Relaxed surfaces of CaGe4O9 (P321)

Miller indices refer to the conventional cell with roughly a = 11.2 Å, c = 4.7 Å. A slab's termination, or an adsorbate's site, needn't be the most stable one. Unless it was free, the lattice is the bulk crystal's, which may come from another functional.

A (11-21) slab (9 Ca, 36 Ge and 81 O atoms), relaxed in r2SCAN with the first 45 atoms held:
126
Lattice="12.1272 0 0 -3.2351 11.6877 0 0 0 25.7602" pbc="T T F"
O 9.383 1.576 10.91
O 7.871 4.138 10.992
O 0.018 7.867 11.139
Ge -0.271 5.146 11.407
O -2.585 10.043 11.613
O 5.323 8.705 11.695
O -0.037 3.426 11.784
Ge 7.024 9.233 11.829
O 2.323 9.26 11.828
Ge 1.665 7.502 11.908
O 1.286 5.688 11.968
O 5.488 4.373 12.071
Ge 5.452 1.664 12.216
O 7.133 10.949 12.246
Ge 0 0 12.332
O 6.019 0.011 12.348
O 1.551 1.112 12.271
O -1.595 5.804 12.348
O 7.009 2.321 12.681
O 7.671 5.983 12.674
Ge 7.227 4.186 12.757
O 3.184 7.026 12.906
Ge 1.797 10.421 13.031
O 0.076 10.857 12.951
Ge 4.443 8.218 13.16
O 11.269 1.372 13.346
O 7.795 8.537 13.283
O 4.137 1.963 13.372
Ge 2.793 0.792 13.491
Ca 8.834 0.797 13.499
Ge 0.018 2.903 13.491
O 0.801 7.945 13.517
Ca -1.588 8.726 13.499
O 8.841 3.778 13.572
Ca 3.532 4.643 13.628
Ge 9.985 5.064 13.84
O 4.341 9.806 13.869
Ge 7.156 7.028 13.969
O -2.577 10.979 13.979
O 5.411 7.112 14.115
O 1.643 3.086 14.168
O 6.404 4.419 14.401
O -0.858 4.055 14.539
O 9.757 6.617 14.621
O 1.904 10.345 14.768
O -1.052 4.391 7.115
O 7.124 7.77 7.808
O 4.143 6.334 7.923
O 3.979 1.114 8.147
O 0.11 6.913 8.054
O 10.405 1.277 8.158
Ge 10.635 3.024 8.177
Ge 0.037 5.142 8.342
O 1.791 4.922 8.388
Ge 5.613 7.083 8.484
O 0.607 9.458 8.487
O 8.474 10.285 8.627
O 9.071 3.561 8.791
O 5.17 8.724 8.939
Ge 6.983 9.282 8.875
Ge 0.54 11.15 8.885
O 5.616 3.436 8.983
O 0.003 3.247 9.065
Ge 5.362 1.637 9.241
Ge 2.901 6.008 9.173
Ge -0.109 8.063 9.354
O -1.855 8.431 9.423
O -1.111 11.343 9.533
O 7.131 1.438 9.554
O 6.164 10.783 9.612
O 2.102 11.404 9.626
Ge 10.339 0.562 9.79
O 6.23 6.011 9.768
Ge -2.364 10.07 9.842
O -0.987 5.485 9.85
O 2.377 7.425 10.045
Ge 8.255 2.685 10.087
Ca 1.585 2.085 10.178
Ge 5.319 4.556 10.315
O 3.598 4.895 10.346
Ca 3.826 10.069 10.253
Ca 8.704 6.271 10.434
O 7.645 8.473 10.383
O 11.925 0.585 10.533
O 4.484 1.959 10.776
Ge 1.606 7.785 15.119
O 7.482 0.184 15.165
O 2.61 0.852 15.223
O 1.923 6.053 15.404
O 3.572 3.566 15.526
Ge 3.658 10.144 15.6
O 7.278 11.451 15.599
Ge -3.071 11.664 15.606
O 7.319 6.898 15.681
O 3.196 8.308 15.713
O 9.513 8.567 15.852
O 0.295 1.732 15.98
Ge 1.986 2.559 15.988
Ge 7.247 4.076 15.961
O 0.329 8.441 16.116
O 7.958 2.502 16.221
O 8.758 4.918 16.385
Ge 9.082 6.801 16.393
O 5.268 9.533 16.463
Ca 5.197 7.13 16.648
Ge 7.141 0.948 16.767
Ca 10.861 3.811 16.808
O 1.035 3.958 16.889
O -2.195 10.902 16.923
Ca 0.713 11.66 16.905
O 5.893 4.508 17.03
O -1.336 6.191 17.024
Ge 6.398 10.789 17.025
O 5.508 1.805 17.107
Ge 4.435 3.381 17.063
Ge 1.945 5.446 17.107
O 2.939 11.013 17.069
O 3.033 2.205 17.499
Ge -0.34 7.555 17.509
Ge 9.246 9.243 17.496
O 8.65 0.417 17.701
O 3.575 5.137 17.665
O 8.56 7.567 17.935
O 7.651 10.068 18.013
O 1.112 6.665 18.103
O -1.2 8.84 18.331

A (02-21) slab (9 Ca, 36 Ge and 81 O atoms), relaxed in r2SCAN with the first 49 atoms held:
126
Lattice="11.1446 0 0 5.5723 13.5876 0 0 0 26.2396" pbc="T T F"
O 9.801 13.113 11.259
O 12.453 13.07 11.303
Ge 4.566 7.3 11.396
O 9.728 4.573 11.507
O 4.148 9.02 11.452
Ge 7.558 1.059 11.6
O 6.77 8.741 11.727
O 12.321 4.279 11.799
O 6.749 2.577 11.936
Ge 5.572 10.222 11.868
Ca 13.133 10.222 11.868
O 6.77 11.702 12.008
Ge 13.131 5.797 12.135
O 4.156 2.282 12.228
O 15.293 11.424 12.284
Ge 15.71 13.143 12.339
O 12.453 7.374 12.433
O 9.801 7.33 12.476
O 8.735 0.548 12.829
Ge 10.251 13.303 12.931
Ca 1.792 2.204 13.08
O 5.608 4.501 13.061
O 4.955 7.046 13.121
Ge 10.052 4.697 13.225
O 0.226 0.272 13.388
Ge 5.572 2.679 13.397
O 2.81 5.14 13.537
O 11.384 9.387 13.469
O 8.383 5.081 13.595
O 8.599 10.433 13.551
Ge 7.585 11.905 13.566
O 11.096 11.905 13.566
O 8.599 13.376 13.581
O 5.812 0.834 13.663
Ge 11.145 7.543 13.735
O 5.798 9.95 13.744
Ge 4.48 5.525 13.907
O 10.527 3.176 14.011
O 11.18 5.72 14.071
Ca 7.364 8.017 14.052
Ge 10.251 10.506 14.201
O 14.308 9.674 14.303
O 6.881 2.848 14.699
O 4.228 2.892 14.656
Ge 4.566 10.666 14.793
O 15.293 12.386 14.848
O 9.728 7.939 14.904
Ge 7.558 4.425 14.997
O 6.77 12.107 15.124
O 3.342 2.987 7.632
O 6.02 5.137 7.99
O 3.718 5.83 8.189
Ge 4.453 4.221 8.307
O 6.648 8.064 8.493
O 0.623 1.285 8.576
Ge 5.352 6.79 8.581
Ge 1.948 2.492 8.736
O 4.029 8.168 8.711
O 10.402 11.685 8.784
Ca 13.032 6.846 8.965
O 9.957 3.368 9.213
O 12.592 4.094 9.164
O 5.535 0.861 9.572
Ge 4.046 9.717 9.554
O 13.636 10.333 9.595
O 10.884 8.503 9.739
O 4.952 3.527 9.844
O 8.463 9.891 9.775
Ge 10.212 10.154 9.754
Ge 10.284 1.639 9.872
O 2.815 1.511 9.955
O 11.227 5.996 10.024
O 5.567 10.497 9.97
O 8.504 6.985 10.133
Ge 7.462 8.42 10.058
Ca 7.15 12.952 10.095
O 8.475 1.633 10.184
Ge 11.124 12.678 10.158
O 5.708 6.55 10.335
Ca 7.774 4.049 10.365
Ge 11.164 4.109 10.396
Ge 4.468 1.936 10.505
O 16.109 13.496 10.585
Ge 10.142 7.165 10.768
O 3.118 6.389 10.876
O 11.161 10.925 10.987
O 11.347 2.336 11.071
O 1.347 1.363 15.106
O 12.494 7.731 15.1
Ca 13.176 13.568 15.067
Ge 11.104 0.059 15.251
O 6.592 5.829 15.289
O 9.609 1.174 15.536
O 4.1 5.804 15.59
Ge 10.092 2.85 15.748
Ge 13.17 9.267 15.738
O 9.739 10.799 15.837
O 12.74 11.041 15.876
O 6.361 8.259 16.084
O 11.206 12.974 16.086
O 8.841 4.006 16.151
Ca 12.755 5.62 16.154
Ge 4.445 2.932 16.459
O 5.055 10.482 16.477
Ge 10.331 7.932 16.673
Ge 1.573 1.597 16.831
Ge 11.201 11.188 16.808
O 11.4 2.966 16.906
Ge 5.564 5.889 16.85
O 2.759 2.966 17.004
O 11.489 9.309 17.009
O 0.378 0.129 17.068
O 11.008 6.461 17.133
O 14.24 8.878 17.057
O 5.404 4.173 17.222
Ge 4.872 8.777 17.195
Ge 4.578 0.011 17.343
Ca 7.006 11.637 17.318
O 2.825 0.162 17.351
O 5.219 1.633 17.39
Ge 7.313 7.963 17.644
O 8.928 8.576 17.577
O 7.127 6.255 17.824
O 4.642 7.075 17.775
O 10.489 12.044 18.252
O 6.253 9.209 18.408

A (21-31) slab (12 Ca, 48 Ge and 108 O atoms), relaxed in r2SCAN with the first 66 atoms held:
168
Lattice="12.1272 0 0 1.3495 14.6236 0 0 0 27.7671" pbc="T T F"
O 4.684 3.095 11.583
O 3.272 10.362 11.587
Ca 3.293 1.062 12.086
Ge 9.334 1.054 12.08
O 7.491 9.49 12.198
O 6.521 12.095 12.154
O 11.926 14.428 12.25
O 9.591 2.787 12.334
O 2.665 5.055 12.373
O 1.937 7.738 12.397
Ge 10.092 8.793 12.527
Ge 8.135 11.236 12.46
O 4.094 13.021 12.546
O 0.858 0.84 12.638
O 11.837 8.928 12.629
O 9.874 10.532 12.562
Ge 3.456 6.689 12.748
Ge 8.024 14.306 12.792
Ge 5.21 4.148 12.881
O 8.959 12.84 12.891
O 5.102 5.882 13.017
Ca 11.83 12.045 13.019
O 7.991 0.794 13.228
Ge 3.506 9.779 13.249
O 12 3.305 13.311
O 6.93 4.016 13.305
O 4.32 8.232 13.383
O 5.118 0.065 13.5
Ge 5.377 12.205 13.463
O 9.584 5.022 13.55
Ge 12.805 7.845 13.611
O 11.925 6.332 13.916
O 9.453 7.929 13.942
O 1.949 10.27 13.856
O 4.831 10.634 14.016
O 4.222 3.316 14.067
Ge 10.242 3.302 14.054
Ge 12.109 0.798 14.175
Ca 6.709 8.12 14.156
O 7.691 10.935 14.234
O 10.484 1.447 14.44
O 2.798 6.397 14.484
Ge 10.224 6.401 14.456
O 1.387 13.664 14.487
Ca 1.408 4.363 14.987
Ge 7.449 4.356 14.98
O 3.286 0.772 15.054
O 5.606 12.792 15.099
O 8.691 3.106 15.15
O 7.705 6.089 15.235
O 0.779 8.357 15.273
O 12.178 11.039 15.297
O 0.858 1.698 15.446
Ge 8.206 12.095 15.428
Ge 6.25 14.537 15.36
O 11.1 4.141 15.538
O 9.951 12.229 15.529
O 7.989 13.833 15.462
Ge 1.57 9.991 15.648
Ge 4.789 2.984 15.692
O 5.724 1.517 15.791
Ge 3.324 7.45 15.782
Ca 8.595 0.722 15.919
O 3.217 9.183 15.917
O 6.105 4.095 16.128
Ge 1.621 13.081 16.149
O 4.338 10.395 7.401
O 8.973 11.697 8.032
O 1.342 11.464 8.385
O 6.978 0.021 8.533
O 5.119 7.41 8.498
Ge 3.038 10.983 8.493
Ge 4.746 9.104 8.632
O 10.327 6.274 8.941
Ca 7.32 12.763 9.129
O 5.228 1.795 9.234
O 8.422 8.539 9.233
O 3.014 9.304 9.163
O 10.797 9.57 9.391
Ge 9.747 11.023 9.373
O 3.801 4.267 9.465
O 1.349 5.353 9.525
O 12.696 14.158 9.515
Ge 10.106 7.941 9.64
O 5.99 9.874 9.607
O 3.891 12.043 9.585
Ge 12.619 12.46 9.625
Ge 6.956 1.094 9.908
Ge 5.375 3.402 9.915
Ge 11.844 5.864 9.857
O 6.178 5.069 10.047
Ge 5.317 6.598 10.096
O 11.036 12.008 10.138
O 7.153 2.861 10.339
O 11.975 7.542 10.263
O 8.658 0.739 10.522
Ge 7.269 8.991 10.501
O 8.373 11.177 10.544
Ge 2.545 4.601 10.625
O 11.482 1.847 10.655
Ca 1.311 9.156 10.681
O 2.862 14.097 10.726
O 11.221 4.601 10.937
O 3.762 6.801 10.87
O 6.524 7.466 11.019
O 6.091 0.03 11.141
Ge 12.057 0.225 11.053
O 1.72 3.057 11.086
O 1.32 11.94 11.175
Ge 3.156 12.304 11.2
Ca 8.468 4.475 11.258
O 9.586 7.637 11.341
Ge 12.141 3.19 11.545
O 7.736 8.301 16.083
O 10.141 6.569 16.208
O 5.033 7.338 16.215
Ge 2.128 0.872 16.336
O 3.265 3.403 16.332
O 2.352 11.533 16.444
Ge 10.902 11.194 16.551
O 12.247 13.744 16.748
O 10.086 9.681 16.826
Ge 8.313 6.713 16.946
O 2.918 13.95 16.926
O 7.78 11.176 16.957
Ge 10.295 4.296 17.132
O 2.268 6.783 17.059
Ge 8.26 9.425 17.314
O 5.933 14.279 17.254
O 1.343 4.037 17.498
O 8.648 4.911 17.468
Ca 11.491 7.912 17.488
O 10.07 2.542 17.63
O 1.01 9.768 17.571
Ca 5.529 11.533 17.841
O 2.424 1.529 17.932
Ge 5.584 7.796 17.862
O 6.755 6.487 18.026
Ge 2.979 3.349 18.135
O 6.421 9.323 18.107
O 8.997 7.944 18.198
O 11.11 11.796 18.181
Ge 2.066 11.017 18.299
Ge 5.09 0.9 18.357
O 6.862 1.211 18.437
O 4.712 2.609 18.376
Ca 6.325 4.336 18.367
O 11.255 5.14 18.386
O 10.345 14.276 18.397
O 3.953 4.912 18.489
Ge 11.954 13.379 18.462
Ge 2.949 6.343 18.616
O 3.63 10.833 18.855
O 4.197 7.569 18.971
O 1.333 12.494 18.996
Ge 0.658 4.391 19.077
Ge 10.517 1.938 19.214
O 11.351 0.351 19.267
O 1.46 6.011 19.543
Ge 8.004 0.493 19.558
O 6.686 12.132 19.701
Ca 1.358 1.2 19.831
O 2.117 3.341 19.774
O 11.797 2.933 19.891
O 4.577 0.316 19.976
O 9.044 1.774 20.198
Ge 6.883 13.541 20.581
O 8.561 14.175 20.794
